Relaxed structures from a DFT study of interstitial O in amorphous In-Zn oxide (In:Zn = 1:2)

They can include metastable forms and reference structures, such as a clean host or a free molecule. Learned potentials proposed many of the starting structures, and made any amorphous part.

A periodic cell (In24O85Zn48), relaxed in r2SCAN:
157
Lattice="12.4829 0 0 0 12.4829 0 0 0 12.4829" pbc="T T T"
Zn 2.61 0.098 0.103
O 12.29 11.918 0.087
In 4.875 7.923 0.318
In 8.337 9.031 0.522
O 11.601 2.965 0.631
O 8.072 3.763 0.585
O 2.308 4.54 0.607
O 8.966 6.811 0.696
O 7.473 11.178 0.741
O 9.444 0.987 0.833
Zn 5.573 11.453 0.825
Zn 11.445 0.995 0.879
O 2.827 7.761 0.972
O 11.255 8.555 0.993
O 2.219 1.664 1.121
O 5.044 2.807 1.114
O 5.708 6.038 1.092
O 2.318 10.842 1.055
Zn 9.708 3.001 1.239
Zn 4.207 4.59 1.386
O 11.426 5.82 1.451
In 0.444 4.415 1.563
O 5.129 9.664 1.696
Zn 6.786 3.135 1.956
Zn 3.838 1.686 2.224
In 0.584 11.393 2.168
Zn 12.348 7.695 2.326
In 8.342 12.257 2.319
O 4.775 12.427 2.482
O 8.361 8.919 2.567
O 12.255 0.759 2.694
In 9.579 6.08 2.652
In 3.554 10.675 2.822
O 10.167 11.444 2.783
Zn 2.818 7.292 2.881
O 7.453 1.539 3.049
O 9.735 3.935 2.967
O 1.084 6.402 3.02
O 3.753 5.564 3.103
Zn 5.75 6.071 3.128
Zn 6.559 9.461 3.104
O 12.466 9.658 3.209
In 10.264 9.447 3.286
Zn 1.271 1.716 3.452
O 0.63 3.682 3.478
O 6.267 4.247 3.456
O 2.03 11.85 3.661
O 10.831 7.466 3.797
O 3.082 2.429 3.872
O 2.952 8.95 3.945
O 7.031 11.28 3.872
Zn 5.941 0.512 3.98
O 5.712 7.862 3.953
Zn 10.985 0.097 4.093
Zn 8.715 2.616 4.075
Zn 11.301 3.524 4.128
O 8.4 6.203 4.34
In 2.587 4.441 4.407
Zn 0.078 6.032 4.616
O 10.451 1.882 4.739
Zn 1.14 9.233 4.743
Zn 7.107 7.316 5.201
O 9.604 10.23 5.219
Zn 4.358 8.5 5.319
In 5.938 3.69 5.4
O 5.384 1.538 5.525
O 11.008 4.953 5.494
Zn 1.367 12.096 5.474
O 1.065 1.627 5.589
Zn 7.689 10.775 5.64
O 0.378 7.706 5.743
O 7.963 3.11 5.791
Zn 10.926 7.627 5.803
O 11.771 12.076 5.795
In 3.166 1.861 6.029
O 1.334 5.114 5.97
O 3.925 3.911 6.077
In 8.864 5.116 6.09
O 6.661 5.618 6.299
O 7.148 8.96 6.264
O 10.26 9.528 6.35
O 3.729 7.006 6.376
O 1.179 10.308 6.379
In 11.599 1.544 6.547
O 3.231 12.325 6.516
O 4.583 9.946 6.641
Zn 7.995 1.402 6.819
Zn 5.176 12.359 6.821
O 7.138 12.113 6.956
Zn 12.177 4.771 7.076
In 1.778 6.9 7.114
O 9.688 6.928 7.099
Zn 11.814 10.65 7.062
Zn 8.712 8.549 7.269
Zn 5.226 6.297 7.359
O 9.808 1.276 7.592
In 2.831 10.45 7.6
O 11.896 3.123 7.943
Zn 3.297 4.248 7.948
Zn 6.018 9.503 7.9
O 2.643 2.411 8.152
O 8.924 4.652 8.183
O 12.263 6.321 8.408
O 5.05 0.873 8.636
Zn 9.374 2.896 8.649
O 5.238 4.551 8.62
O 2.061 8.512 8.587
O 7.468 2.08 8.661
Zn 5.649 2.675 8.746
O 2.503 5.752 8.84
O 5.483 7.688 8.772
O 8.153 9.174 8.95
O 11.71 10.193 8.935
O 12.196 0.47 9.08
Zn 7.202 4.961 9.129
In 10.029 6.256 9.148
In 0.844 2.231 9.196
In 6.96 0.02 9.318
Zn 10.32 0.68 9.429
O 5.881 10.716 9.418
O 2.7 11.378 9.441
Zn 3.39 0.977 9.563
In 3.608 7.506 9.693
In 0.207 8.357 9.676
Zn 0.729 5.386 9.91
In 9.79 9.965 9.861
Zn 7.008 8.027 10.012
O 8.958 11.945 9.962
O 8.073 6.391 10.161
O 10.667 7.998 10.293
In 0.741 11.647 10.353
O 9.829 2.374 10.502
Zn 4.337 10.821 10.521
O 0.756 3.628 10.719
Zn 4.71 4.513 10.7
O 1.845 0.969 10.836
O 3.981 2.73 10.847
O 10.802 5.264 10.821
O 6.667 4.182 10.886
Zn 11.263 3.466 11.245
O 0.745 6.876 11.227
O 3.821 9.042 11.2
O 0.662 9.74 11.246
O 6.99 1.014 11.322
Zn 7.989 2.695 11.315
O 4.065 6.228 11.298
Zn 5.244 1.67 11.927
O 6.774 8.154 11.936
O 9.647 10.242 11.928
O 4.443 12.235 11.939
Zn 8.585 12.273 11.916
Zn 2.258 2.811 11.95
In 7.434 5.71 12.212
Zn 2.283 6.287 12.249
In 10.997 6.86 12.153
Zn 2.2 9.292 12.348
Zn 11.527 10.139 12.467

A periodic cell (In24O85Zn48), relaxed in HSE06:
157
Lattice="12.4829 0 0 0 12.4829 0 0 0 12.4829" pbc="T T T"
Zn 2.612 0.084 0.086
O 12.295 11.906 0.133
In 4.878 7.923 0.298
In 8.34 9.029 0.522
O 11.605 2.972 0.64
O 8.066 3.761 0.59
O 2.28 4.545 0.605
O 8.95 6.804 0.711
O 9.446 0.988 0.842
O 7.474 11.189 0.753
Zn 5.567 11.444 0.836
Zn 11.446 0.995 0.9
O 11.265 8.539 0.948
O 2.845 7.766 0.951
O 2.23 1.655 1.092
O 5.035 2.8 1.125
O 5.698 6.038 1.074
O 2.32 10.838 1.057
Zn 9.709 3.007 1.245
Zn 4.187 4.579 1.385
O 11.399 5.808 1.442
In 0.431 4.437 1.571
O 5.122 9.654 1.696
Zn 6.774 3.134 1.966
Zn 3.816 1.67 2.224
In 0.597 11.401 2.17
Zn 12.311 7.717 2.327
In 8.337 12.261 2.32
O 4.758 12.411 2.492
O 8.37 8.942 2.554
O 12.269 0.754 2.712
In 9.579 6.088 2.66
In 3.547 10.656 2.811
O 10.138 11.463 2.825
Zn 2.799 7.285 2.85
O 9.723 3.946 2.971
O 1.059 6.422 2.979
O 7.463 1.538 3.055
O 3.731 5.555 3.099
Zn 5.729 6.07 3.11
Zn 6.56 9.46 3.094
O 12.438 9.678 3.197
In 10.245 9.474 3.311
Zn 1.236 1.753 3.492
O 0.619 3.717 3.483
O 6.257 4.254 3.466
O 2.029 11.797 3.671
O 10.809 7.495 3.782
O 3.064 2.43 3.874
O 2.944 8.937 3.926
O 7.03 11.277 3.873
Zn 5.944 0.503 3.972
O 5.72 7.854 3.953
Zn 10.995 0.111 4.109
Zn 8.718 2.622 4.086
Zn 11.283 3.556 4.137
In 2.608 4.431 4.421
O 8.42 6.208 4.355
Zn 0.122 6.034 4.606
Zn 1.132 9.237 4.726
O 10.464 1.901 4.753
Zn 7.107 7.313 5.202
O 9.612 10.218 5.247
Zn 4.334 8.466 5.304
In 5.946 3.69 5.401
O 5.383 1.547 5.511
O 11.007 4.992 5.494
Zn 1.371 12.094 5.475
O 1.075 1.616 5.595
Zn 7.682 10.776 5.644
O 0.381 7.698 5.737
O 7.964 3.124 5.798
Zn 10.92 7.595 5.793
O 11.771 12.088 5.817
In 3.169 1.853 6.021
O 1.35 5.116 5.955
O 3.936 3.891 6.074
In 8.857 5.128 6.104
O 6.66 5.615 6.299
O 7.159 8.96 6.273
O 10.261 9.52 6.337
O 3.716 6.978 6.374
O 1.181 10.308 6.373
In 11.598 1.547 6.548
O 3.254 12.327 6.518
O 4.554 9.893 6.637
Zn 8.007 1.413 6.837
Zn 5.194 12.418 6.844
O 7.147 12.126 6.956
Zn 12.181 4.777 7.065
In 1.774 6.895 7.115
O 9.683 6.928 7.114
Zn 11.815 10.635 7.059
Zn 8.722 8.558 7.28
Zn 5.218 6.289 7.36
O 9.821 1.302 7.603
In 2.834 10.447 7.576
O 11.943 3.112 7.912
Zn 3.303 4.233 7.948
Zn 5.999 9.488 7.886
O 2.643 2.395 8.146
O 8.927 4.666 8.189
O 12.264 6.314 8.398
O 5.243 4.547 8.623
O 2.051 8.497 8.586
O 5.068 0.873 8.663
O 7.474 2.074 8.674
Zn 9.359 2.908 8.666
Zn 5.662 2.674 8.815
O 2.509 5.748 8.826
O 5.48 7.676 8.78
O 11.704 10.186 8.939
O 8.181 9.158 8.972
O 12.198 0.472 9.103
Zn 7.206 4.976 9.142
In 0.85 2.22 9.187
In 10.031 6.265 9.154
In 6.974 0.014 9.322
Zn 10.316 0.692 9.435
O 5.895 10.72 9.393
O 2.704 11.36 9.412
Zn 3.387 0.966 9.543
In 3.602 7.505 9.68
In 0.211 8.358 9.684
Zn 0.73 5.389 9.903
In 9.799 9.964 9.87
Zn 7.013 8.026 10.02
O 8.964 11.94 9.969
O 8.081 6.389 10.189
O 10.681 7.993 10.289
In 0.758 11.638 10.32
O 9.835 2.385 10.507
Zn 4.353 10.816 10.5
O 0.757 3.615 10.696
Zn 4.715 4.527 10.694
O 1.85 0.944 10.816
O 3.989 2.739 10.841
O 10.813 5.275 10.816
O 6.67 4.187 10.889
O 0.755 6.881 11.211
O 3.828 9.038 11.181
O 0.673 9.76 11.228
O 6.987 1.015 11.315
Zn 7.99 2.69 11.324
Zn 11.274 3.475 11.252
O 4.058 6.238 11.282
Zn 5.233 1.663 11.929
Zn 2.255 2.809 11.941
O 6.773 8.181 11.945
O 9.64 10.227 11.925
O 4.451 12.221 11.932
Zn 8.576 12.276 11.923
In 7.437 5.697 12.225
Zn 2.287 6.292 12.242
In 10.985 6.855 12.151
Zn 2.215 9.304 12.333
Zn 11.527 10.14 12.454

A periodic cell (In24O85Zn48, charge -1, net moment 1 μB), relaxed in HSE06:
157
Lattice="12.4829 0 0 0 12.4829 0 0 0 12.4829" pbc="T T T"
Zn 2.568 0.05 0.208
Zn 11.264 10.255 0.193
In 4.824 7.968 0.314
O 11.673 2.986 0.601
O 8.118 3.794 0.616
O 2.301 4.526 0.592
O 9.534 1.004 0.741
O 11.967 8.528 0.689
In 8.237 9.061 0.706
Zn 11.56 1.027 0.784
O 8.948 6.93 0.812
O 7.51 11.286 0.822
Zn 5.594 11.491 0.888
O 2.821 7.736 1.001
O 5.672 6.05 1.101
O 2.169 10.785 1.09
O 2.207 1.657 1.198
O 5.049 2.794 1.167
Zn 9.789 3.031 1.229
Zn 4.191 4.579 1.414
O 11.356 5.752 1.354
In 0.463 4.489 1.627
O 5.095 9.688 1.703
Zn 6.838 3.076 1.962
O 10.559 10.923 2.011
In 0.391 11.261 2.209
In 8.778 12.186 2.23
Zn 3.844 1.709 2.308
Zn 12.287 7.824 2.421
O 4.733 12.445 2.445
O 12.129 0.687 2.703
In 9.633 6.052 2.657
O 8.252 9.21 2.759
In 3.493 10.683 2.791
O 1 6.369 2.929
Zn 2.773 7.186 2.884
O 7.611 1.429 2.96
O 9.799 3.908 2.975
Zn 5.723 6.034 3.118
O 3.693 5.432 3.189
Zn 1.324 1.566 3.312
Zn 6.382 9.479 3.256
O 6.295 4.227 3.428
O 12.455 9.624 3.424
O 0.715 3.578 3.468
O 1.949 11.868 3.583
O 10.743 7.551 3.672
In 10.184 9.632 3.667
Zn 6.049 0.53 3.84
O 2.99 8.908 3.928
O 5.704 7.76 4.003
O 3.106 2.178 4.078
Zn 8.752 2.586 4.08
Zn 11.371 3.517 4.142
Zn 10.93 0.164 4.164
O 9.223 11.606 4.223
O 8.436 6.174 4.337
O 6.182 11.107 4.385
In 2.71 4.156 4.545
Zn 0.288 5.913 4.624
O 10.486 1.954 4.815
Zn 1.226 9.167 4.809
Zn 7.212 7.382 5.187
Zn 4.323 8.341 5.318
In 6.103 3.821 5.409
O 5.829 1.63 5.487
O 11.098 5.02 5.453
Zn 7.878 10.926 5.49
Zn 1.544 12.065 5.464
O 0.873 1.444 5.672
O 0.49 7.583 5.716
Zn 11.01 7.554 5.696
O 8.099 3.221 5.79
O 10.369 9.468 5.846
O 11.861 12.117 5.797
O 1.437 4.964 6.004
In 8.94 5.189 6.119
O 7.346 9.083 6.143
Zn 5.304 11.461 6.14
O 4.116 3.762 6.176
O 6.721 5.703 6.332
O 3.431 12.143 6.307
O 3.743 6.866 6.396
O 1.244 10.317 6.39
In 3.901 1.638 6.464
Zn 7.67 1.435 6.725
In 11.4 1.489 6.663
O 4.596 9.702 6.758
Zn 11.761 10.476 6.848
O 7.096 12 6.973
Zn 12.193 4.732 7.066
O 9.762 6.962 7.103
Zn 8.981 8.744 7.097
In 1.812 6.803 7.152
Zn 5.267 6.304 7.432
O 9.622 1.216 7.628
In 2.861 10.399 7.657
O 11.859 3.088 7.924
Zn 6.224 9.46 7.936
Zn 3.335 4.216 7.972
O 2.595 2.386 8.113
O 8.927 4.693 8.216
O 12.337 6.284 8.344
O 4.926 1.041 8.468
O 2.096 8.487 8.535
O 7.354 2.1 8.616
Zn 9.213 2.874 8.616
O 5.263 4.63 8.7
O 11.518 10.071 8.716
O 5.516 7.697 8.841
O 8.172 9.097 8.827
O 2.567 5.726 8.868
In 6.864 0.029 9.141
Zn 5.604 2.732 9.098
In 10.043 6.284 9.147
O 12.129 0.487 9.164
In 0.818 2.216 9.159
Zn 7.217 5.029 9.182
O 5.841 10.745 9.417
O 2.708 11.458 9.4
Zn 10.221 0.682 9.475
Zn 3.38 0.953 9.574
In 0.196 8.424 9.578
In 3.608 7.54 9.712
Zn 0.747 5.39 9.889
In 9.741 9.924 9.854
O 8.87 11.906 9.988
Zn 7.063 8.034 10.072
O 10.708 7.978 10.247
O 8.12 6.409 10.259
In 0.738 11.733 10.431
O 9.782 2.428 10.482
Zn 4.306 10.808 10.557
O 0.762 3.61 10.662
O 4.056 2.786 10.83
Zn 4.734 4.615 10.757
O 10.902 5.318 10.789
O 1.883 1.02 10.874
O 6.685 4.237 10.943
O 0.726 9.801 11.021
O 0.859 6.915 11.111
O 6.916 1.087 11.242
Zn 11.26 3.502 11.222
O 3.742 9.057 11.226
O 4.071 6.296 11.325
Zn 7.981 2.739 11.352
Zn 2.224 2.802 11.947
O 9.528 10.004 11.896
Zn 8.412 12.352 11.863
Zn 5.192 1.654 11.986
O 6.744 8.203 11.996
O 4.405 12.229 11.985
In 11.179 6.925 12.104
Zn 2.289 6.288 12.247
In 7.472 5.766 12.29
Zn 1.965 9.202 12.375
O 12.302 11.947 12.435

A periodic cell (In24O85Zn48, charge -1, net moment 1 μB), relaxed in HSE06:
157
Lattice="12.4829 0 0 0 12.4829 0 0 0 12.4829" pbc="T T T"
O 12.381 11.938 0.035
Zn 2.611 0.059 0.151
In 4.883 7.955 0.309
O 11.662 2.959 0.63
O 8.118 3.78 0.614
O 2.297 4.551 0.616
In 8.3 9.063 0.691
O 9.543 0.983 0.829
Zn 11.567 1.009 0.839
O 8.956 6.904 0.792
O 11.707 8.477 0.77
O 7.509 11.25 0.835
Zn 5.589 11.476 0.838
O 2.86 7.749 0.959
O 2.14 1.637 1.124
O 5.049 2.817 1.126
O 5.715 6.063 1.101
O 2.271 10.79 1.091
Zn 9.779 3.029 1.242
Zn 4.213 4.605 1.375
O 11.337 5.708 1.397
In 0.459 4.463 1.606
O 5.117 9.684 1.697
O 10.451 10.909 1.948
Zn 6.811 3.102 1.955
Zn 3.771 1.737 2.192
In 0.526 11.299 2.19
In 8.617 12.248 2.279
Zn 12.276 7.81 2.427
O 4.704 12.481 2.365
In 9.609 6.044 2.669
O 12.077 0.601 2.772
O 8.277 9.152 2.755
In 3.563 10.717 2.84
O 1.024 6.405 2.938
Zn 2.789 7.263 2.856
O 7.531 1.45 3.018
O 9.741 3.896 2.998
O 3.713 5.52 3.123
Zn 5.729 6.028 3.147
Zn 6.399 9.485 3.246
O 12.385 9.692 3.378
Zn 1.207 1.611 3.536
O 0.637 3.629 3.479
O 6.269 4.207 3.456
O 1.984 11.869 3.632
O 10.761 7.508 3.709
In 10.152 9.565 3.72
Zn 5.911 0.556 3.831
O 3.059 2.35 3.897
O 2.968 8.95 3.929
O 5.693 7.782 4.004
Zn 8.739 2.573 4.107
Zn 11.309 3.562 4.17
O 9.205 11.546 4.175
Zn 10.877 0.129 4.264
O 8.423 6.171 4.347
In 2.639 4.326 4.44
O 6.118 11.13 4.363
Zn 0.209 5.969 4.603
Zn 1.176 9.188 4.777
O 10.505 1.957 4.859
Zn 7.171 7.349 5.196
Zn 4.348 8.465 5.332
In 5.976 3.655 5.399
O 5.428 1.533 5.457
O 11.039 5.035 5.494
Zn 7.756 10.914 5.473
Zn 1.379 12.032 5.494
O 1.128 1.554 5.646
O 0.445 7.619 5.716
O 7.992 3.113 5.808
Zn 10.97 7.503 5.763
O 10.348 9.423 5.872
O 11.793 12.048 5.86
O 1.392 5.05 5.966
In 3.284 1.749 6.057
O 3.975 3.838 6.088
In 8.852 5.139 6.129
O 7.319 9.062 6.143
O 6.674 5.616 6.282
Zn 5.271 11.867 6.28
O 3.745 6.978 6.403
O 1.209 10.259 6.404
O 3.323 12.2 6.4
In 11.661 1.501 6.624
O 4.635 9.859 6.728
Zn 8.012 1.382 6.835
Zn 11.726 10.441 6.906
O 7.177 12.087 6.958
Zn 12.194 4.764 7.071
In 1.808 6.851 7.13
O 9.688 6.934 7.121
Zn 8.951 8.738 7.101
Zn 5.258 6.281 7.371
O 9.842 1.278 7.626
In 2.859 10.425 7.615
O 11.973 3.109 7.938
Zn 3.334 4.193 7.944
Zn 6.194 9.472 7.888
O 2.675 2.355 8.145
O 8.929 4.664 8.215
O 12.315 6.313 8.374
O 5.285 4.526 8.631
O 2.092 8.481 8.575
O 5.084 0.88 8.735
O 7.506 2.065 8.667
Zn 5.686 2.649 8.733
Zn 9.374 2.895 8.667
O 2.566 5.716 8.825
O 5.533 7.667 8.788
O 8.228 9.097 8.839
O 11.586 10.076 8.801
O 12.209 0.471 9.137
In 0.891 2.215 9.204
Zn 7.221 4.985 9.188
In 10.012 6.295 9.152
In 6.94 12.478 9.252
O 2.732 11.376 9.423
Zn 10.312 0.659 9.454
O 5.981 10.642 9.471
Zn 3.435 0.969 9.597
In 0.206 8.374 9.629
In 3.642 7.51 9.681
Zn 0.78 5.384 9.873
In 9.768 9.918 9.886
Zn 7.053 8.07 10.044
O 8.952 11.908 9.998
O 8.086 6.414 10.234
O 10.692 7.975 10.292
In 0.799 11.687 10.374
O 9.844 2.38 10.521
Zn 4.38 10.805 10.497
O 0.765 3.626 10.693
Zn 4.741 4.522 10.7
O 1.887 0.981 10.833
O 10.81 5.284 10.805
O 3.964 2.778 10.909
O 6.695 4.219 10.941
O 0.825 6.881 11.143
O 0.678 9.781 11.139
Zn 11.287 3.491 11.244
O 3.812 9.039 11.193
O 6.995 1.039 11.329
Zn 7.997 2.717 11.326
O 4.097 6.245 11.285
Zn 5.231 1.666 11.915
O 4.434 12.218 11.93
Zn 8.524 12.313 11.907
Zn 2.237 2.812 11.967
O 6.793 8.237 11.982
O 9.621 10.123 11.961
In 11.083 6.855 12.136
Zn 2.314 6.289 12.227
In 7.473 5.744 12.265
Zn 2.15 9.263 12.329
Zn 11.508 10.179 12.467

A periodic cell (In24O85Zn48, charge -2), relaxed in r2SCAN:
157
Lattice="12.4829 0 0 0 12.4829 0 0 0 12.4829" pbc="T T T"
Zn 2.572 0.053 0.171
Zn 11.284 10.273 0.229
In 4.863 7.961 0.328
O 11.674 2.982 0.622
O 8.129 3.789 0.607
O 2.328 4.552 0.617
O 11.821 8.507 0.73
In 8.248 9.078 0.715
O 9.564 0.996 0.778
Zn 11.605 1.038 0.819
O 8.973 6.934 0.78
O 7.506 11.266 0.84
Zn 5.596 11.506 0.848
O 2.832 7.749 0.983
O 2.151 1.66 1.123
O 5.068 2.818 1.114
O 5.723 6.062 1.119
O 2.204 10.809 1.113
Zn 9.783 3.014 1.23
Zn 4.238 4.608 1.375
O 11.352 5.73 1.389
In 0.477 4.476 1.609
O 5.113 9.701 1.696
Zn 6.839 3.071 1.943
O 10.552 10.943 2.054
Zn 3.787 1.753 2.189
In 0.422 11.293 2.24
In 8.75 12.192 2.264
O 4.704 0.013 2.367
Zn 12.299 7.818 2.42
In 9.617 6.041 2.653
O 12.12 0.709 2.765
O 8.248 9.169 2.786
In 3.535 10.732 2.842
Zn 2.798 7.262 2.882
O 7.563 1.42 2.976
O 9.754 3.879 2.989
O 1.035 6.391 2.952
O 3.734 5.525 3.127
Zn 5.763 6.015 3.16
Zn 6.378 9.497 3.266
O 6.266 4.178 3.435
O 12.468 9.613 3.414
Zn 1.236 1.608 3.534
O 0.659 3.638 3.494
O 1.96 11.891 3.639
O 10.754 7.516 3.696
In 10.185 9.622 3.694
Zn 5.954 0.548 3.807
O 3.076 2.344 3.901
O 2.998 8.941 3.949
O 5.694 7.772 4
Zn 8.748 2.531 4.087
Zn 10.871 0.131 4.201
Zn 11.327 3.534 4.152
O 8.386 6.148 4.311
O 9.152 11.587 4.262
In 2.644 4.333 4.447
O 6.066 11.123 4.388
Zn 0.194 5.951 4.604
Zn 1.221 9.163 4.817
O 10.508 1.95 4.856
Zn 7.19 7.36 5.186
Zn 4.371 8.451 5.344
O 5.454 1.518 5.444
In 5.984 3.644 5.396
O 11.038 5.015 5.479
Zn 7.754 10.914 5.474
Zn 1.379 12.024 5.496
O 1.137 1.553 5.673
Zn 10.97 7.517 5.729
O 0.446 7.6 5.725
O 8.007 3.092 5.79
O 11.798 12.025 5.795
O 10.355 9.427 5.865
O 1.38 5.025 5.988
In 3.299 1.741 6.071
O 3.982 3.835 6.104
In 8.862 5.125 6.103
O 7.307 9.061 6.133
Zn 5.263 11.825 6.24
O 6.68 5.613 6.277
O 3.755 6.94 6.379
O 1.209 10.257 6.425
O 3.33 12.18 6.391
In 11.658 1.466 6.625
O 4.641 9.832 6.742
Zn 7.99 1.36 6.812
Zn 11.722 10.448 6.889
O 7.148 12.067 6.977
Zn 12.179 4.744 7.069
In 1.814 6.832 7.133
O 9.686 6.937 7.087
Zn 8.955 8.75 7.081
Zn 5.272 6.284 7.375
O 9.82 1.237 7.609
In 2.866 10.424 7.643
Zn 6.205 9.484 7.9
O 11.914 3.106 7.955
Zn 3.342 4.194 7.956
O 2.675 2.362 8.154
O 8.933 4.651 8.2
O 12.308 6.288 8.372
O 7.499 2.076 8.644
Zn 9.388 2.879 8.634
O 5.287 4.542 8.638
O 2.108 8.476 8.559
O 5.065 0.901 8.737
Zn 5.678 2.664 8.728
O 2.572 5.709 8.843
O 5.535 7.668 8.787
O 8.204 9.116 8.808
O 11.591 10.105 8.784
O 12.199 0.468 9.086
In 10.032 6.285 9.127
In 0.877 2.22 9.205
Zn 7.227 4.983 9.173
In 6.923 12.478 9.244
O 2.733 11.41 9.438
Zn 10.312 0.653 9.454
O 5.956 10.634 9.499
Zn 3.418 0.953 9.611
In 0.217 8.395 9.627
In 3.644 7.518 9.703
Zn 0.786 5.376 9.868
In 9.769 9.92 9.868
Zn 7.056 8.079 10.036
O 8.94 11.921 9.988
O 8.091 6.424 10.199
O 10.696 7.977 10.258
In 0.747 11.684 10.399
O 9.841 2.385 10.505
Zn 4.352 10.803 10.529
O 0.761 3.636 10.705
Zn 4.743 4.523 10.717
O 1.863 0.997 10.846
O 10.787 5.287 10.819
O 3.961 2.783 10.907
O 6.7 4.223 10.934
O 0.831 6.866 11.135
O 0.734 9.768 11.103
Zn 11.274 3.5 11.242
O 3.791 9.044 11.222
O 6.985 1.048 11.322
Zn 8.002 2.723 11.32
O 4.104 6.241 11.308
Zn 5.222 1.663 11.912
O 9.531 10.089 11.918
O 4.411 12.227 11.948
Zn 8.511 12.315 11.899
Zn 2.237 2.817 11.965
O 6.778 8.194 11.972
In 11.102 6.894 12.126
Zn 2.306 6.291 12.235
In 7.477 5.771 12.251
Zn 2.073 9.252 12.376
O 12.306 11.954 12.444

A periodic cell (In24O85Zn48, charge -2), relaxed in HSE06:
157
Lattice="12.4829 0 0 0 12.4829 0 0 0 12.4829" pbc="T T T"
Zn 2.597 0.052 0.174
In 4.861 7.959 0.312
Zn 11.253 10.275 0.253
O 11.672 2.984 0.624
O 8.121 3.787 0.609
O 2.299 4.559 0.613
O 11.818 8.504 0.71
In 8.241 9.066 0.715
O 9.563 0.992 0.793
Zn 11.599 1.032 0.839
O 8.946 6.92 0.8
O 7.511 11.27 0.848
Zn 5.595 11.494 0.864
O 2.844 7.754 0.968
O 2.164 1.658 1.109
O 5.058 2.814 1.127
O 5.708 6.061 1.103
O 2.206 10.808 1.113
Zn 9.78 3.018 1.233
Zn 4.217 4.6 1.371
O 11.339 5.729 1.377
In 0.461 4.486 1.609
O 5.104 9.69 1.7
Zn 6.827 3.075 1.952
O 10.545 10.947 2.065
Zn 3.778 1.737 2.196
In 0.435 11.299 2.242
In 8.748 12.187 2.265
Zn 12.282 7.834 2.411
O 4.695 12.478 2.381
In 9.617 6.048 2.656
O 12.131 0.696 2.776
O 8.246 9.18 2.772
In 3.524 10.718 2.83
O 1.02 6.407 2.933
Zn 2.785 7.261 2.863
O 7.569 1.418 2.981
O 9.747 3.892 2.987
O 3.715 5.516 3.124
Zn 5.735 6.018 3.144
Zn 6.373 9.492 3.266
O 6.268 4.192 3.446
O 12.462 9.626 3.403
O 0.648 3.662 3.489
Zn 1.216 1.629 3.556
O 1.965 11.862 3.642
O 10.743 7.532 3.679
In 10.176 9.624 3.687
Zn 5.961 0.538 3.811
O 3.063 2.351 3.902
O 2.996 8.938 3.94
O 5.697 7.767 4.008
Zn 8.747 2.541 4.09
Zn 10.875 0.123 4.214
Zn 11.312 3.552 4.154
O 8.419 6.156 4.333
O 9.153 11.588 4.253
In 2.651 4.328 4.449
O 6.074 11.119 4.398
Zn 0.217 5.958 4.599
Zn 1.213 9.165 4.807
O 10.514 1.952 4.851
Zn 7.188 7.35 5.188
Zn 4.358 8.451 5.343
O 5.445 1.531 5.433
In 5.989 3.644 5.393
O 11.041 5.029 5.478
Zn 7.757 10.914 5.48
Zn 1.384 12.027 5.497
O 1.141 1.551 5.668
Zn 10.962 7.513 5.715
O 0.446 7.599 5.726
O 8.006 3.101 5.793
O 10.347 9.424 5.848
O 11.8 12.038 5.816
O 1.398 5.035 5.971
In 3.303 1.74 6.058
O 3.988 3.828 6.095
In 8.861 5.133 6.115
O 7.311 9.056 6.144
Zn 5.263 11.818 6.243
O 6.681 5.606 6.281
O 3.745 6.95 6.39
O 1.214 10.259 6.419
O 3.333 12.194 6.407
In 11.654 1.478 6.611
O 4.625 9.835 6.749
Zn 8 1.366 6.825
Zn 11.719 10.439 6.881
O 7.152 12.075 6.978
Zn 12.189 4.747 7.058
In 1.809 6.832 7.134
O 9.694 6.933 7.099
Zn 8.958 8.739 7.087
Zn 5.262 6.275 7.371
O 9.836 1.259 7.617
In 2.856 10.427 7.638
O 11.963 3.09 7.924
Zn 6.199 9.473 7.898
Zn 3.344 4.181 7.952
O 2.677 2.347 8.147
O 8.939 4.662 8.203
O 12.314 6.279 8.361
Zn 9.373 2.886 8.647
O 5.291 4.534 8.635
O 2.101 8.469 8.559
O 7.505 2.068 8.651
O 5.085 0.894 8.77
Zn 5.688 2.656 8.769
O 2.578 5.709 8.827
O 5.532 7.66 8.791
O 8.22 9.103 8.821
O 11.561 10.071 8.768
O 12.203 0.463 9.137
In 10.033 6.291 9.135
In 0.885 2.204 9.196
Zn 7.232 4.995 9.18
In 6.935 12.472 9.244
O 2.735 11.402 9.429
Zn 10.308 0.66 9.459
O 5.971 10.637 9.489
Zn 3.413 0.933 9.585
In 0.217 8.405 9.628
In 3.641 7.521 9.691
Zn 0.788 5.38 9.861
In 9.77 9.912 9.876
Zn 7.06 8.073 10.041
O 8.946 11.914 9.999
O 8.099 6.422 10.22
O 10.708 7.97 10.258
In 0.761 11.697 10.43
O 9.844 2.396 10.507
Zn 4.366 10.803 10.518
O 0.762 3.624 10.678
Zn 4.747 4.537 10.705
O 1.878 0.99 10.841
O 10.802 5.298 10.813
O 3.969 2.798 10.907
O 6.703 4.234 10.935
O 0.834 6.872 11.122
O 0.755 9.78 11.077
Zn 11.285 3.508 11.241
O 3.801 9.04 11.208
O 6.986 1.057 11.319
Zn 8.001 2.728 11.325
O 4.093 6.252 11.291
Zn 5.215 1.663 11.908
O 9.519 10.055 11.916
Zn 8.493 12.326 11.904
Zn 2.24 2.818 11.956
O 6.771 8.204 11.98
O 4.427 12.219 11.951
In 11.115 6.894 12.118
Zn 2.307 6.298 12.227
In 7.477 5.761 12.261
Zn 2.087 9.263 12.36
O 12.312 11.939 12.473
